Relaxed structures from a DFT study of interstitial H near the interface of Hf0.5Zr0.5O2/SiO2 on Si(001)

They can include metastable forms and reference structures, such as a clean host or a free molecule. Learned potentials proposed many of the starting structures, and made any amorphous part.

A periodic cell (H9Hf34O260Si244Zr32, charge +1), relaxed in HSE06:
579
Lattice="10.8885 10.8885 0 -10.8885 10.8885 0 1.0861 -0.355 38.0228" pbc="T T T"
O -2.556 8.117 0.227
O -8.023 13.616 0.171
O 2.865 13.616 0.171
O -2.551 19.006 0.231
Si -1.415 9.271 0.264
Si -6.847 14.74 0.288
Si 4.037 14.746 0.285
Si -1.409 20.159 0.26
Si 1.606 1.727 0.419
Si 2.017 7.057 0.373
Si -6.759 9.396 0.431
Si 4.117 9.398 0.43
Si 1.603 12.619 0.418
Si 2.032 17.948 0.365
Si -3.672 6.973 0.5
Si -3.668 17.862 0.498
Si -1.694 3.582 0.619
Si -3.373 12.686 0.58
Si 7.52 12.694 0.572
Si -1.701 14.462 0.622
Si 0.254 8.151 1.547
Si 0.271 19.044 1.532
Si -8.045 10.946 1.624
Si 2.838 10.948 1.625
Si 3.034 5.462 1.717
Si 5.65 8.199 1.743
Si -2.397 10.906 1.719
Si 8.501 10.915 1.708
Si -5.206 13.673 1.665
Si 5.687 13.686 1.653
Si 3.036 16.354 1.72
Si -2.564 5.389 1.807
Si -5.239 8.193 1.753
Si -2.566 16.275 1.806
Si 0.114 2.764 1.857
Si 0.111 13.652 1.859
Si -1.09 6.8 3
Si -9.344 9.535 2.998
Si 1.534 9.539 3
Si 7.051 9.581 3.033
Si -6.604 12.269 2.983
Si 4.279 12.29 2.964
Si -1.063 17.68 2.971
Si 1.571 4.162 3.071
Si -6.537 6.803 3.128
Si 4.353 6.805 3.116
Si -3.843 9.573 3.052
Si 1.569 15.049 3.069
Si -1.093 1.297 3.194
Si -3.954 4.116 3.16
Si -1.097 12.183 3.195
Si -3.953 14.998 3.164
Si -2.428 19.072 4.327
Si -2.527 2.718 4.434
Si 0.222 5.491 4.441
Si -7.966 8.192 4.388
Si -2.475 8.166 4.375
Si 2.918 8.184 4.377
Si -5.25 10.915 4.388
Si 5.655 10.953 4.354
Si -7.949 13.632 4.379
Si -2.533 13.597 4.443
Si 2.938 13.634 4.38
Si 0.225 16.38 4.443
Si -5.237 5.471 4.539
Si 5.645 5.476 4.532
Si -10.612 10.843 4.49
Si 0.262 10.837 4.5
Si 4.264 9.606 5.707
Si -3.751 17.71 5.736
Si -1.149 4.098 5.777
Si 4.271 4.075 5.809
Si -3.825 6.839 5.808
Si 1.564 6.857 5.785
Si -6.595 9.544 5.765
Si -1.15 9.501 5.799
Si -3.899 12.249 5.783
Si -9.268 12.263 5.791
Si 1.609 12.266 5.787
Si 6.993 12.269 5.78
Si -1.148 14.981 5.774
Si 4.258 14.976 5.805
Si 1.58 17.735 5.782
Si -1.127 20.391 5.791
Si 5.898 8.425 6.912
Si 0.208 2.716 7.129
Si 2.851 5.411 7.117
Si -5.222 8.192 7.143
Si -2.522 10.885 7.122
Si 8.397 10.912 7.099
Si -5.246 13.606 7.149
Si 0.219 13.619 7.139
Si 5.644 13.627 7.143
Si 2.917 16.363 7.141
Si -2.493 5.45 7.169
Si 0.199 8.158 7.173
Si -7.93 10.904 7.165
Si 2.954 10.921 7.173
Si -2.48 16.34 7.176
Si 0.22 19.049 7.167
H 5.055 7.384 7.778
Si -1.161 1.368 8.49
Si -3.885 4.086 8.505
Si 1.531 4.081 8.517
Si -6.588 6.811 8.497
Si -1.148 6.806 8.547
Si -9.31 9.529 8.505
Si -3.858 9.546 8.51
Si 1.562 9.535 8.495
Si 7.088 9.603 8.539
Si -6.572 12.26 8.535
Si -1.169 12.252 8.479
Si 4.318 12.282 8.529
Si -3.885 14.962 8.495
Si 1.566 15.006 8.494
Si -1.127 17.697 8.541
Si 4.065 6.577 8.73
Si 0.168 10.873 9.84
Si 11.06 10.861 9.837
Si 2.954 13.678 9.848
Si 2.951 2.766 9.855
Si -5.238 5.448 9.87
Si 0.197 5.437 9.901
Si 5.671 5.375 9.939
Si -7.931 8.18 9.866
Si -2.523 8.177 9.89
Si 2.9 8.214 9.923
Si 8.38 8.163 9.889
Si -5.191 10.908 9.882
Si 5.687 10.926 9.88
Si -2.535 13.596 9.866
Si 8.347 13.596 9.863
Si 0.217 16.328 9.897
Si 1.558 1.367 11.093
Si 1.564 12.27 11.081
Si -1.21 4.079 11.215
Si -3.901 6.815 11.232
Si 6.987 6.821 11.241
Si -6.53 9.53 11.21
Si 4.369 9.537 11.22
Si -1.199 14.974 11.206
Si 1.59 17.71 11.226
Si 4.301 4.062 11.327
Si 1.557 6.807 11.26
Si -1.183 9.538 11.274
Si 9.708 9.536 11.278
Si -3.86 12.244 11.298
Si 7.029 12.25 11.302
Si 4.319 14.996 11.281
Si 0.171 2.649 12.448
Si -7.918 10.965 12.418
Si 2.967 10.976 12.413
Si 0.174 13.541 12.445
Si -2.557 5.461 12.59
Si 2.962 5.512 12.634
Si -5.207 8.178 12.647
Si 0.204 8.176 12.607
Si -2.548 16.347 12.588
Si 2.967 16.406 12.616
Si 0.223 19.058 12.589
Si 5.682 8.179 12.657
Si -2.557 10.848 12.71
Si 8.331 10.848 12.709
Si -5.205 13.594 12.697
Si 5.676 13.621 12.671
Si 1.525 4.037 13.725
Si 1.532 14.933 13.714
Si -9.221 9.6 13.758
Si 1.67 9.604 13.755
Si -1.168 6.812 13.949
Si -1.103 12.21 13.939
Si 4.278 12.204 13.939
Si 9.783 12.207 13.943
Si -1.158 17.705 13.94
Si -6.613 12.187 13.956
Si -3.876 15.011 14.044
Si 7.008 15.011 14.044
Si -6.638 6.921 14.061
Si 4.251 6.922 14.07
Si -3.884 9.476 14.164
Si 7.008 9.48 14.167
Si 2.62 2.516 15.087
Si 0.041 5.177 15.082
Si 2.621 13.412 15.08
Si 0.047 16.068 15.075
Si 0.56 0.18 15.178
Si -2.169 2.963 15.206
Si -7.612 8.771 15.236
Si 3.279 8.782 15.234
Si 5.099 10.406 15.241
Si 0.562 11.074 15.174
Si -2.162 13.854 15.205
Si -5.042 5.769 15.335
Si 5.853 5.768 15.336
Si -5.79 10.39 15.253
Si -2.65 7.845 15.486
Si 8.246 7.845 15.482
O 1.557 1.395 15.607
O 1.562 12.287 15.601
O -1.053 4.08 15.671
O -1.045 14.971 15.668
O -3.832 6.768 15.778
O 7.065 6.766 15.771
H 0.83 5.803 16.163
H 0.834 16.696 16.158
O 3.043 3.329 16.423
O 3.043 14.22 16.419
O -2.716 13.089 16.534
O 8.17 13.085 16.535
O 0.326 10.254 16.572
H 5.382 10.834 16.64
O 0.323 21.137 16.575
O 5.118 5.415 16.741
O 2.5 8.666 16.698
H -5.507 10.817 16.652
O 5.112 16.302 16.74
O 2.496 19.546 16.701
O -1.977 8.105 16.964
O -1.972 18.993 16.961
Si 1.295 9.374 17.553
Si 1.296 20.26 17.556
O -4.413 14.454 17.905
O 6.477 14.458 17.904
Si 2.581 3.394 17.974
O -0.849 5.936 17.999
Si -3.029 13.624 18.031
Si 7.858 13.624 18.032
Si 2.581 14.281 17.97
O -0.848 16.824 17.998
O 1.065 4.004 18.088
Si 5.312 4.657 18.148
O 1.065 14.892 18.086
Si 5.311 15.546 18.148
Si -1.096 7.523 18.212
O 0.343 8.259 18.227
Si -1.095 18.411 18.213
O 0.343 19.148 18.235
O -1.667 3.501 18.5
O -1.666 14.39 18.5
O 3.823 4.216 18.642
O -8.238 12.803 18.587
O 2.649 12.8 18.581
O 3.823 15.1 18.642
Si -0.39 4.518 18.657
O -8.911 10.275 18.706
O 1.975 10.274 18.708
Si -0.388 15.406 18.657
O -3.432 12.421 19.001
O 7.451 12.424 19.003
O -4.957 5.581 19.32
O 5.934 5.58 19.321
Si -8.828 11.66 19.549
Si 2.06 11.661 19.547
O -1.865 7.767 19.642
O -1.868 18.654 19.641
O 0.554 1.259 19.919
O 0.554 12.15 19.919
O -4.244 10.111 20.003
O 6.643 10.111 20.004
O -0.173 4.761 20.228
O -0.172 15.649 20.227
Si -3.368 11.462 20.288
Si 7.519 11.462 20.289
O -1.776 11.161 20.471
O 9.111 11.162 20.47
Si -4.515 5.225 20.841
Si -4.514 16.113 20.842
O -7.958 11.502 20.891
O 2.932 11.505 20.889
Si -0.513 1.04 21.087
O -3.068 4.583 21.114
Si -0.511 11.929 21.087
O -3.067 15.471 21.116
Si -1.683 8.018 21.241
Si -1.683 18.906 21.24
Hf -4.893 8.83 21.337
Hf 5.995 8.83 21.338
O -4.528 6.7 21.529
O 6.361 6.7 21.529
O -5.606 15.08 21.482
O 5.283 15.08 21.482
O -0.503 8.97 21.603
O -0.503 19.858 21.6
O 3.26 5.787 21.721
O -3.82 12.125 21.678
O 7.068 12.125 21.679
O 3.261 16.676 21.72
Zr -1.168 4.491 21.849
Zr -1.167 15.38 21.849
O -0.86 2.43 21.914
O -6.738 8.264 21.937
O 4.15 8.263 21.936
O -0.86 13.319 21.915
O -3.026 8.601 22.049
O 7.863 8.601 22.049
O -1.558 6.617 22.099
O -1.558 17.505 22.099
O 2.858 3.176 22.212
Si 3.894 4.396 22.247
O 1.559 7.715 22.2
O 2.858 14.065 22.211
Si 3.894 15.285 22.246
O 1.559 18.604 22.199
Si 3.025 7.213 22.426
O 0.132 11.187 22.378
O 11.017 11.186 22.378
Si 3.025 18.102 22.426
O -5.465 10.286 22.625
O 5.423 10.286 22.625
Hf -7.75 11.958 22.807
Hf 3.138 11.958 22.805
O 0.395 4.812 23.188
Zr 0.694 9.25 23.159
O 0.396 15.7 23.188
Zr 0.694 20.138 23.158
O -8.302 9.996 23.314
O 2.587 9.996 23.313
Zr -3.302 6.665 23.371
Zr -3.302 17.554 23.371
Hf -4.306 11.769 23.574
Hf 6.582 11.769 23.575
O -6.002 12.84 23.612
O 4.885 12.839 23.613
O 1.586 1.845 23.758
O 1.587 12.734 23.759
O 3.845 4.621 23.901
O -4.42 5.046 23.872
O 3.845 15.51 23.901
O -4.42 15.935 23.873
Hf -0.454 1.573 23.984
O -2.033 4.9 23.974
Hf -0.454 12.462 23.984
O -2.479 12.895 24.042
O 8.409 12.895 24.042
O -2.032 15.789 23.974
O 3.347 7.23 24.096
O -5.009 7.637 24.101
O 5.88 7.637 24.1
O 3.347 18.119 24.096
Hf 1.847 3.851 24.223
Zr -6.449 9.226 24.175
Zr 4.439 9.226 24.176
Hf 1.847 14.74 24.223
O 0.582 7.854 24.719
O 0.582 18.742 24.718
Zr -0.461 6.047 24.784
O -2.163 7.469 24.836
O -0.257 10.661 24.796
O 10.631 10.661 24.796
Zr -0.461 16.935 24.785
O -2.163 18.358 24.836
O -4.65 10.186 24.944
O 6.239 10.186 24.945
Hf 5.04 5.95 25.043
Hf 5.04 16.838 25.042
O -7.179 11.236 25.123
O 3.709 11.234 25.125
Zr -3.38 14.532 25.073
Zr 7.508 14.532 25.073
O 0.114 3.089 25.308
O 0.114 13.977 25.308
O 1.387 5.502 25.499
O 1.387 16.391 25.5
O -4.315 12.601 25.57
O 6.573 12.601 25.571
Zr -6.351 13.108 25.771
Zr 4.537 13.108 25.772
O 2.705 3.031 25.948
O 2.705 13.92 25.948
O -5.303 14.935 25.983
O 5.585 14.935 25.983
Hf 2.149 7.339 26.069
O -7.187 8.791 26.082
O 3.701 8.791 26.083
Hf 2.149 18.228 26.068
O -4.184 6.29 26.379
O 6.704 6.29 26.379
O 3.76 6.064 26.571
O -2.263 9.771 26.587
O 8.625 9.771 26.587
O 3.76 16.953 26.57
O -1.099 6.016 26.661
O -1.099 16.904 26.661
Hf -2.583 7.598 26.843
Hf 8.305 7.598 26.843
Hf -0.353 10.461 26.842
Hf 10.535 10.461 26.842
Zr -4.058 10.654 26.815
Zr 6.83 10.653 26.816
O 1.465 0.798 26.926
O 1.27 9.14 26.936
O 1.465 11.686 26.926
O 1.27 20.028 26.934
O -2.902 3.767 26.972
Zr -7.864 10.49 26.971
Zr 3.024 10.49 26.973
O -2.902 14.655 26.972
O -0.947 1.488 27.122
O -0.947 12.376 27.122
Hf 0.929 2.736 27.212
Hf 0.929 13.624 27.211
O -6.18 11.8 27.399
O 4.709 11.8 27.399
O -4.36 8.818 27.627
O 6.529 8.818 27.627
Zr -4.389 4.942 27.951
Zr -4.389 15.831 27.951
O 1.895 6.891 28.11
O -0.925 7.933 28.106
O 1.896 17.78 28.109
O -0.925 18.821 28.106
O -3.615 12.048 28.235
O 7.274 12.048 28.235
O -0.499 3.938 28.266
O -0.499 14.826 28.266
O 2.247 3.779 28.392
O 2.247 14.667 28.391
Hf -2.013 13.412 28.457
Hf 8.875 13.413 28.457
O -5.975 14.566 28.514
O 4.913 14.566 28.514
Zr 3.354 5.489 28.559
O -2.863 6.188 28.607
Zr 3.354 16.378 28.558
O -2.863 17.076 28.606
Hf -0.93 5.88 28.82
Hf -0.93 16.768 28.82
O -5.683 6.418 28.915
O 5.205 6.418 28.915
O -0.273 10.345 28.933
O 10.616 10.345 28.933
O -8.118 9.718 28.951
O 2.771 9.717 28.953
Zr 0.821 8.529 29.052
Zr 0.821 19.417 29.051
Zr -5.282 12.79 29.264
Zr 5.607 12.79 29.263
O 0.915 1.88 29.442
O 0.914 12.768 29.441
Hf -5.107 8.346 29.461
Hf 5.781 8.345 29.462
O -3.593 14.367 29.48
O 7.296 14.367 29.48
O -5.483 10.474 29.698
O 5.406 10.473 29.698
O -7.148 12.402 29.966
O 3.74 12.402 29.966
O 0.18 6.948 30.197
O 0.18 17.837 30.196
Hf 2.359 2.972 30.28
O -1.638 12.77 30.343
O 9.251 12.771 30.342
Hf 2.358 13.86 30.279
O 2.903 5.105 30.447
O 2.902 15.993 30.446
O -3.504 8.226 30.462
O 7.384 8.225 30.462
Hf -7.274 10.372 30.588
Hf 3.615 10.372 30.589
Zr -0.004 11.387 30.657
Zr 10.885 11.387 30.657
O -1.337 4.667 30.83
O -1.337 15.555 30.83
O -6.46 8.49 30.976
O 4.429 8.49 30.978
O 0.898 9.371 30.968
O 0.899 20.26 30.966
O -5.039 13.403 31.33
O 5.85 13.403 31.329
Zr -2.967 14.146 31.483
Zr 7.922 14.147 31.483
O 1.973 0.864 31.682
O 1.064 3.698 31.733
O 1.973 11.751 31.681
O 1.063 14.586 31.732
Si -0.299 4.509 32.045
Si -3.165 8.432 32.024
Si 7.724 8.432 32.023
Si -0.3 15.397 32.045
O 3.51 3.389 32.146
O 3.509 14.276 32.144
O -3.798 4.955 32.178
Hf 0.281 7.873 32.22
O -3.798 15.843 32.178
Hf 0.282 18.761 32.217
O 2.411 7.224 32.341
O -1.705 7.875 32.285
O 2.411 18.112 32.338
O -1.705 18.764 32.284
O -3.41 9.978 32.4
O 7.478 9.978 32.398
O -0.999 11.02 32.375
O 9.889 11.019 32.374
Zr 2.521 5.195 32.547
Zr 2.521 16.083 32.546
Si -6.054 13.499 32.6
Si 4.834 13.498 32.599
O 0.352 5.825 32.7
O -3.07 12.619 32.725
O 7.818 12.619 32.724
O 0.352 16.713 32.7
O -7.658 9.855 32.772
O 3.23 9.854 32.774
O -4.362 7.619 32.855
O 6.527 7.619 32.855
O 4.757 5.977 33.049
Hf -6.813 7.97 33.03
Hf 4.075 7.97 33.032
Si -2.471 11.158 33.016
Si 8.418 11.158 33.014
O -6.619 12.023 32.989
O 4.269 12.022 32.987
O 4.757 16.865 33.048
Si -8.127 11.375 33.072
Si 2.761 11.375 33.071
O -1.091 3.606 33.171
Si -4.488 5.97 33.191
Si 6.401 5.97 33.191
O -1.092 14.494 33.171
O -5.455 14.215 33.938
O 5.433 14.215 33.936
O 0.313 8.721 34.018
O 0.316 19.608 34.016
O 1.94 0.792 34.394
O 1.939 11.68 34.394
O 2.45 5.242 34.507
O 2.45 16.13 34.504
O -3.679 5.861 34.605
O -2.623 10.974 34.639
O 8.264 10.974 34.637
O -3.679 16.749 34.604
Si -0.881 3.449 34.823
Si -0.882 14.337 34.823
O 3.434 7.655 34.901
O 3.433 18.544 34.897
O 0.639 2.89 35.183
O 0.638 13.779 35.183
O -1.606 7.471 35.349
O -1.605 18.359 35.347
O 3.498 2.543 35.435
O -1.239 4.916 35.389
O -2.071 13.404 35.354
O 3.497 13.43 35.433
O 8.818 13.405 35.353
O -1.239 15.804 35.388
Si -0.114 19.039 35.448
Si 1.971 1.954 35.532
Si 2.467 6.496 35.524
Si -0.116 8.152 35.451
Si 1.97 12.843 35.53
Si -5.768 13.694 35.462
Si 5.119 13.695 35.46
Si 2.468 17.385 35.522
Si -2.383 6.069 35.569
Si -3.062 12.15 35.65
Si 7.826 12.152 35.647
O -4.672 12.481 35.613
O 6.217 12.484 35.613
Si -2.382 16.958 35.566
O 0.963 7.013 35.835
O 0.964 17.901 35.835
O -0.074 9.234 36.697
O -5.444 14.695 36.714
O 5.439 14.699 36.71
O -0.074 20.123 36.692
O 1.889 1.259 36.997
O 2.897 5.924 36.988
O 1.888 12.149 36.996
O 2.905 16.812 36.983
O -3.005 6.009 37.07
O -3.003 16.9 37.068
H 5.849 9.616 37.244
O -2.729 11.698 37.157
O 8.162 11.698 37.154
H -0.123 3.658 37.317
H -5.021 9.621 37.251
H -0.134 14.539 37.318
O -6.752 7.91 37.979
O 4.118 7.912 37.992
